Relaxed surfaces of TiO2 (C2/m)

Miller indices refer to the conventional cell with roughly a = 12.2 Å, b = 3.8 Å, c = 6.6 Å, beta = 107.0°. A slab's termination, or an adsorbate's site, needn't be the most stable one. Unless it was free, the lattice is the bulk crystal's, which may come from another functional.

A (001) slab with H2O added as an adsorbate (2 H, 33 O and 16 Ti atoms), relaxed in r2SCAN+U with the first 14 atoms held:
51
Lattice="1.872 6.1072 0 -7.4879 0 0 0 0 25.6361" pbc="T T F"
O -3.75 0.017 6.108
O -0.006 0.017 6.108
O -5.622 2.242 6.348
O -1.878 2.242 6.348
O -3.75 3.856 6.289
O -0.006 3.856 6.289
Ti -3.75 1.774 6.643
Ti -0.006 1.774 6.643
Ti -5.621 4.339 6.638
Ti -1.877 4.339 6.638
O -5.622 4.466 8.412
O -1.878 4.466 8.412
O -3.75 1.642 8.452
O -0.006 1.642 8.452
Ti -3.735 1.858 10.223
Ti -0.023 1.854 10.224
Ti -5.616 4.325 10.236
Ti -1.867 4.304 10.235
O -0.004 3.845 10.292
O -3.754 3.85 10.297
O -1.88 2.233 10.53
O -5.622 2.226 10.622
O -0.03 0.013 10.749
O -3.73 0.006 10.753
O -5.633 4.196 12.363
O -1.866 4.179 12.387
O -3.737 1.989 12.536
O -0.021 1.975 12.528
O -5.62 0.362 12.792
Ti -5.639 5.992 12.849
Ti -1.886 5.977 12.812
O -1.882 0.365 12.907
Ti -5.621 2.355 12.867
Ti -1.875 2.375 13.101
O -5.659 2.558 14.651
O -5.56 5.776 14.689
O -1.953 5.783 14.675
O -1.844 2.58 14.815
Ti -5.64 2.402 16.439
Ti -5.595 5.905 16.434
Ti -1.925 6.067 16.377
O -1.88 0.272 16.738
O -3.789 1.912 16.665
O -5.64 0.326 16.824
O 0.014 1.893 16.767
Ti -1.845 2.221 16.813
O -5.624 4.142 17.022
O -1.949 4.292 17.14
H -2.021 4.194 18.103
O -1.931 2.325 18.698
H -1.186 2.015 19.22

A (001) slab with H2O added as an adsorbate (2 H, 33 O and 16 Ti atoms), relaxed in r2SCAN+U with the first 14 atoms held:
51
Lattice="1.872 6.1072 0 -7.4879 0 0 0 0 25.6361" pbc="T T F"
O -3.75 0.017 6.108
O -0.006 0.017 6.108
O -5.622 2.242 6.348
O -1.878 2.242 6.348
O -3.75 3.856 6.289
O -0.006 3.856 6.289
Ti -3.75 1.774 6.643
Ti -0.006 1.774 6.643
Ti -5.621 4.339 6.638
Ti -1.877 4.339 6.638
O -5.622 4.466 8.412
O -1.878 4.466 8.412
O -3.75 1.642 8.452
O -0.006 1.642 8.452
Ti -3.745 1.845 10.224
Ti -0.013 1.847 10.224
Ti -5.624 4.331 10.237
Ti -1.88 4.324 10.238
O -3.751 3.848 10.297
O -0.005 3.847 10.296
O -5.621 2.22 10.619
O -1.879 2.222 10.595
O -3.745 0.009 10.753
O -0.012 0.012 10.75
O -5.623 4.188 12.375
O -1.876 4.178 12.387
O -3.744 1.984 12.532
O -0.012 1.981 12.522
O -5.623 0.356 12.816
O -1.877 0.354 12.849
Ti -5.622 2.353 12.895
Ti -5.621 5.976 12.879
Ti -1.875 5.972 12.874
Ti -1.876 2.358 12.973
O -1.856 2.537 14.737
O -5.646 2.561 14.673
O -5.599 5.826 14.71
O -1.902 5.836 14.699
Ti -5.631 2.423 16.472
Ti -5.619 5.958 16.474
Ti -1.883 5.986 16.462
Ti -1.892 2.412 16.588
O -5.623 0.343 16.842
O -1.876 0.323 16.804
O 0.009 1.943 16.827
O -3.764 1.959 16.76
O -5.625 4.179 17.038
O -1.895 4.223 17.028
O -1.805 2.374 18.91
H -0.862 2.208 19.027
H -1.89 3.337 18.963

A (001) slab with H2O added as an adsorbate (2 H, 33 O and 16 Ti atoms), relaxed in r2SCAN+U with the first 14 atoms held:
51
Lattice="1.872 6.1072 0 -7.4879 0 0 0 0 25.6361" pbc="T T F"
O -3.75 0.017 6.108
O -0.006 0.017 6.108
O -5.622 2.242 6.348
O -1.878 2.242 6.348
O -3.75 3.856 6.289
O -0.006 3.856 6.289
Ti -3.75 1.774 6.643
Ti -0.006 1.774 6.643
Ti -5.621 4.339 6.638
Ti -1.877 4.339 6.638
O -5.622 4.466 8.412
O -1.878 4.466 8.412
O -3.75 1.642 8.452
O -0.006 1.642 8.452
Ti -3.752 1.847 10.223
Ti -0.005 1.836 10.224
Ti -5.622 4.343 10.242
Ti -1.874 4.331 10.236
O -3.751 3.846 10.297
O -0.005 3.847 10.301
O -5.623 2.218 10.624
O -1.877 2.217 10.615
O -3.751 0.009 10.751
O -0.002 0.013 10.755
O -5.624 4.19 12.392
O -1.881 4.182 12.375
O -3.751 1.97 12.505
O -0.007 1.97 12.528
O -1.879 0.347 12.837
O -5.622 0.341 12.853
Ti -1.879 2.346 12.894
Ti -5.623 2.351 12.888
Ti -1.881 5.967 12.882
Ti -5.625 5.966 12.952
O -5.605 2.559 14.66
O -1.893 2.563 14.668
O -1.856 5.821 14.713
O -5.646 5.849 14.769
Ti -5.619 2.403 16.457
Ti -1.881 2.426 16.469
Ti -1.872 5.959 16.478
Ti -5.606 5.972 16.578
O -0.01 1.96 16.749
O -5.605 0.334 16.816
O -3.749 1.955 16.772
O -1.899 0.351 16.883
O -5.609 4.14 17.028
O -1.874 4.175 17.04
H -1.066 0.03 18.948
O 1.767 6.042 18.911
H -5.567 5.095 19.028

A (001) slab with NH3 added as an adsorbate (3 H, 1 N, 32 O and 16 Ti atoms), relaxed in r2SCAN+U with the first 14 atoms held:
52
Lattice="1.872 6.1072 0 -7.4879 0 0 0 0 25.6361" pbc="T T F"
O -3.75 0.017 6.108
O -0.006 0.017 6.108
O -5.622 2.242 6.348
O -1.878 2.242 6.348
O -3.75 3.856 6.289
O -0.006 3.856 6.289
Ti -3.75 1.774 6.643
Ti -0.006 1.774 6.643
Ti -5.621 4.339 6.638
Ti -1.877 4.339 6.638
O -5.622 4.466 8.412
O -1.878 4.466 8.412
O -3.75 1.642 8.452
O -0.006 1.642 8.452
Ti -3.759 1.848 10.223
Ti 0.001 1.846 10.224
Ti -5.623 4.321 10.237
Ti -1.879 4.331 10.236
O -3.749 3.848 10.296
O -0.008 3.848 10.297
O -5.623 2.223 10.585
O -1.878 2.221 10.621
O -3.755 0.013 10.752
O -0.003 0.008 10.753
O -5.62 4.178 12.389
O -1.88 4.189 12.376
O -3.756 1.983 12.53
O -0.001 1.984 12.524
O -5.62 0.354 12.846
O -1.881 0.356 12.82
Ti -1.877 2.353 12.892
Ti -5.619 5.973 12.863
Ti -1.88 5.978 12.875
Ti -5.623 2.359 12.991
O -5.62 2.526 14.745
O -1.878 2.565 14.674
O -1.862 5.819 14.711
O -5.639 5.857 14.693
Ti -1.879 2.424 16.469
Ti -5.622 5.998 16.45
Ti -1.878 5.956 16.47
Ti -5.613 2.439 16.625
O -5.614 0.305 16.836
O -1.882 0.343 16.847
O -3.733 1.949 16.802
O -0.02 1.952 16.801
O -5.625 4.235 17.016
O -1.869 4.176 17.057
N -5.63 2.317 18.913
H -6.453 2.806 19.241
H -5.642 1.364 19.254
H -4.807 2.791 19.264

A (001) slab with NH3 added as an adsorbate (3 H, 1 N, 32 O and 16 Ti atoms), relaxed in r2SCAN+U with the first 14 atoms held:
52
Lattice="1.872 6.1072 0 -7.4879 0 0 0 0 25.6361" pbc="T T F"
O -3.75 0.017 6.108
O -0.006 0.017 6.108
O -5.622 2.242 6.348
O -1.878 2.242 6.348
O -3.75 3.856 6.289
O -0.006 3.856 6.289
Ti -3.75 1.774 6.643
Ti -0.006 1.774 6.643
Ti -5.621 4.339 6.638
Ti -1.877 4.339 6.638
O -5.622 4.466 8.412
O -1.878 4.466 8.412
O -3.75 1.642 8.452
O -0.006 1.642 8.452
Ti -3.752 1.849 10.222
Ti -0.006 1.833 10.224
Ti -5.627 4.347 10.244
Ti -1.876 4.331 10.236
O -3.751 3.846 10.297
O -0.005 3.846 10.301
O -5.623 2.217 10.626
O -1.877 2.217 10.616
O -3.749 0.011 10.751
O -0.01 0.014 10.751
O -5.622 4.19 12.396
O -1.877 4.182 12.374
O -3.748 1.972 12.506
O -0.008 1.968 12.529
O -5.62 0.341 12.841
O -1.881 0.348 12.85
Ti -1.877 2.345 12.891
Ti -5.623 2.351 12.877
Ti -1.881 5.967 12.877
Ti -5.62 5.965 12.974
O -5.613 2.548 14.654
O -1.883 2.575 14.668
O -1.877 5.817 14.714
O -5.621 5.861 14.777
Ti -5.619 2.394 16.445
Ti -1.874 2.43 16.463
Ti -1.872 5.962 16.473
Ti -5.625 5.953 16.615
O -5.598 0.348 16.85
O -3.742 1.96 16.776
O -0.007 1.977 16.786
O -1.895 0.351 16.85
O -5.617 4.133 17.021
O -1.877 4.181 17.056
N -5.611 6.073 18.921
H 0.031 0.918 19.263
H -4.794 5.575 19.25
H 1.047 5.613 19.272

A (001) slab (32 O and 16 Ti atoms), relaxed in r2SCAN+U with the first 14 atoms held:
48
Lattice="1.872 6.1072 0 -7.4879 0 0 0 0 25.6361" pbc="T T F"
O -3.75 0.017 6.108
O -0.006 0.017 6.108
O -5.622 2.242 6.348
O -1.878 2.242 6.348
O -3.75 3.856 6.289
O -0.006 3.856 6.289
Ti -3.75 1.774 6.643
Ti -0.006 1.774 6.643
Ti -5.621 4.339 6.638
Ti -1.877 4.339 6.638
O -5.622 4.466 8.412
O -1.878 4.466 8.412
O -3.75 1.642 8.452
O -0.006 1.642 8.452
Ti -3.751 1.844 10.224
Ti -0.006 1.844 10.224
Ti -5.622 4.333 10.238
Ti -1.878 4.332 10.238
O -3.75 3.847 10.297
O -0.006 3.847 10.297
O -5.622 2.22 10.614
O -1.878 2.221 10.615
O -3.749 0.012 10.753
O -0.006 0.012 10.753
O -5.622 4.186 12.381
O -1.878 4.186 12.382
O -3.75 1.978 12.52
O -0.006 1.978 12.521
O -5.622 0.351 12.838
O -1.878 0.35 12.839
Ti -5.621 2.354 12.911
Ti -1.877 2.354 12.911
Ti -5.621 5.972 12.896
Ti -1.877 5.973 12.896
O -5.621 2.557 14.682
O -1.877 2.556 14.682
O -5.621 5.839 14.723
O -1.879 5.841 14.723
Ti -5.62 2.425 16.492
Ti -1.877 2.424 16.491
Ti -5.622 5.968 16.496
Ti -1.878 5.967 16.496
O -5.621 0.343 16.846
O -1.877 0.343 16.844
O -3.749 1.957 16.787
O -0.005 1.956 16.786
O -5.621 4.182 17.027
O -1.876 4.182 17.025
